Relaxed structures from a DFT study of N on O's site in amorphous In-Ga-Zn oxide (In:Ga:Zn = 5:1:3)

They can include metastable forms and reference structures, such as a clean host or a free molecule. Learned potentials proposed many of the starting structures, and made any amorphous part.

A periodic cell (Ga8In40NO95Zn24, charge -1), relaxed in HSE06:
168
Lattice="12.8931 0 0 0 12.8931 0 0 0 12.8931" pbc="T T T"
O 7.55 3.125 0.174
O 7.309 10.727 0.258
Zn 9.196 1.998 0.362
O 5.688 7.989 0.35
O 12.021 8.421 0.587
O 4.206 2.588 0.907
In 1.461 4.65 0.868
O 8.993 8.504 0.911
In 6.18 1.653 0.965
O 12.518 2.954 1.08
O 3.327 5.708 1.088
In 3.764 7.715 1.255
O 8.217 0.689 1.461
Zn 0.486 7.427 1.476
O 9.501 5.655 1.625
Zn 7.082 8.918 1.612
Zn 1.014 11.73 1.588
O 6.158 5.484 1.672
In 10.851 9.79 1.749
Zn 4.515 11.243 1.674
In 7.913 4.293 1.932
O 5.502 12.874 1.952
O 1.244 0.715 2.085
Zn 2.857 1.785 2.097
O 9.626 2.919 2.078
In 7.516 11.708 2.149
In 11.131 4.377 2.218
O 12.815 5.652 2.25
In 4.451 4.303 2.265
Ga 9.321 7.298 2.295
Ga 12.581 1.665 2.43
O 2.349 3.642 2.496
O 1.987 7.983 2.523
O 5.973 10.234 2.601
O 12.591 10.716 2.612
O 2.718 11.122 2.558
O 11.255 0.46 2.8
O 6.261 2.951 2.84
O 9.309 10.702 2.842
O 4.643 7.87 3.149
O 7.783 7.842 3.174
O 10.678 8.066 3.261
In 9.261 1.168 3.36
In 6.212 6.555 3.604
In 1.432 9.734 3.674
O 3.715 1.327 3.81
O 12.409 2.938 3.774
Zn 1.14 4.075 3.901
O 7.701 5.102 3.946
Zn 5.567 0.487 3.995
O 7.425 12.863 3.999
O 4.499 5.34 4.205
O 10.716 5.257 4.237
In 2.92 7.01 4.285
In 11.653 11.905 4.345
In 2.808 12.384 4.256
In 12.22 6.687 4.432
Zn 9.37 9.31 4.362
In 5.196 9.593 4.44
O 1.246 5.779 4.764
O 0.3 8.471 4.763
O 8.919 2.589 4.869
In 6.961 3.279 4.852
O 3.127 9.133 4.945
O 1.018 11.503 4.914
O 4.66 11.602 4.975
Zn 8.971 5.992 5.067
O 9.808 12.887 5.102
O 7.378 9.954 5.192
O 10.813 10.264 5.334
Zn 10.305 3.792 5.492
O 1.673 3.166 5.63
In 3.568 2.285 5.745
Zn 12.874 2.297 5.658
O 5.951 7.655 5.656
In 8.089 11.825 5.697
O 5.7 1.815 5.794
O 12.242 0.493 5.928
O 8.937 7.738 5.96
O 2.871 0.368 6.232
O 6.656 4.586 6.44
O 3.155 6.718 6.419
Ga 7.362 8.596 6.44
In 12.19 9.168 6.43
In 5.027 5.856 6.487
Zn 1.987 5.013 6.555
O 11.838 6.993 6.573
O 9.446 5.037 6.79
Zn 2.885 8.628 6.835
In 10.3 1.006 6.857
O 11.434 2.932 6.854
O 3.839 3.972 6.938
In 0.963 12.47 6.903
In 4.332 11.851 7.117
O 6.535 12.121 7.154
O 4.301 9.775 7.627
O 12.536 10.967 7.633
O 9.204 11.806 7.564
O 8.574 1.992 7.705
In 9.958 6.961 7.689
O 1.14 8.645 7.731
In 6.507 1.294 7.767
In 7.939 4.316 8.048
Zn 11.901 4.228 8.183
O 0.868 5.148 8.19
O 7.435 9.209 8.16
O 10.983 8.752 8.325
O 2.333 11.67 8.316
O 1.065 1.173 8.367
In 12.869 7.068 8.53
O 4.633 0.549 8.566
Ga 4.633 3.937 8.608
O 5.154 5.709 8.608
In 10.675 10.788 8.614
O 6.25 3.13 8.936
In 7.545 11.253 8.91
O 10.932 0.74 8.982
O 8.371 6.315 9.002
Zn 2.783 0.714 9.139
O 11.197 5.796 9.071
In 1.055 10.2 9.155
Ga 12.572 1.445 9.43
Ga 4.457 9.699 9.427
Zn 7.232 7.826 9.568
O 7.316 0.376 9.654
O 3.324 3.238 9.674
In 9.053 1.492 9.773
O 12.584 3.237 9.867
O 8.649 3.576 10.015
In 1.599 4.336 10.015
O 5.676 11 10.116
O 5.245 8.206 10.233
Zn 4.47 6.366 10.274
O 2.812 9.878 10.313
O 12.181 10.789 10.324
O 9.393 11.341 10.276
Zn 5.415 0.237 10.438
O 2.531 6.211 10.367
O 0.375 8.192 10.388
In 9.687 5.394 10.642
O 3.142 0.768 11.086
O 7.805 8.943 11.093
In 6.843 3.688 11.158
O 12.703 0.842 11.27
O 10.444 7.408 11.382
In 11.045 12.328 11.365
O 5.097 4.798 11.493
Ga 1.617 7.316 11.456
In 11.664 9.085 11.519
O 5.718 1.789 11.638
O 10.081 1.321 11.673
In 3.781 2.763 11.726
O 7.751 5.843 11.721
Zn 1.55 0.153 11.783
In 11.953 2.908 11.948
In 5.964 9.646 11.888
O 1.746 3.531 11.986
Zn 8.802 10.43 11.99
Ga 2.688 10.195 12.123
N 10.774 4.538 12.24
Zn 8.64 7.526 12.189
O 0.649 6.262 12.613
Zn 11.57 6.252 12.58
O 2.449 8.436 12.649
O 1.353 11.351 12.602
Zn 6.069 6.098 12.722
O 10.659 10.729 12.664
O 4.312 10.591 12.778
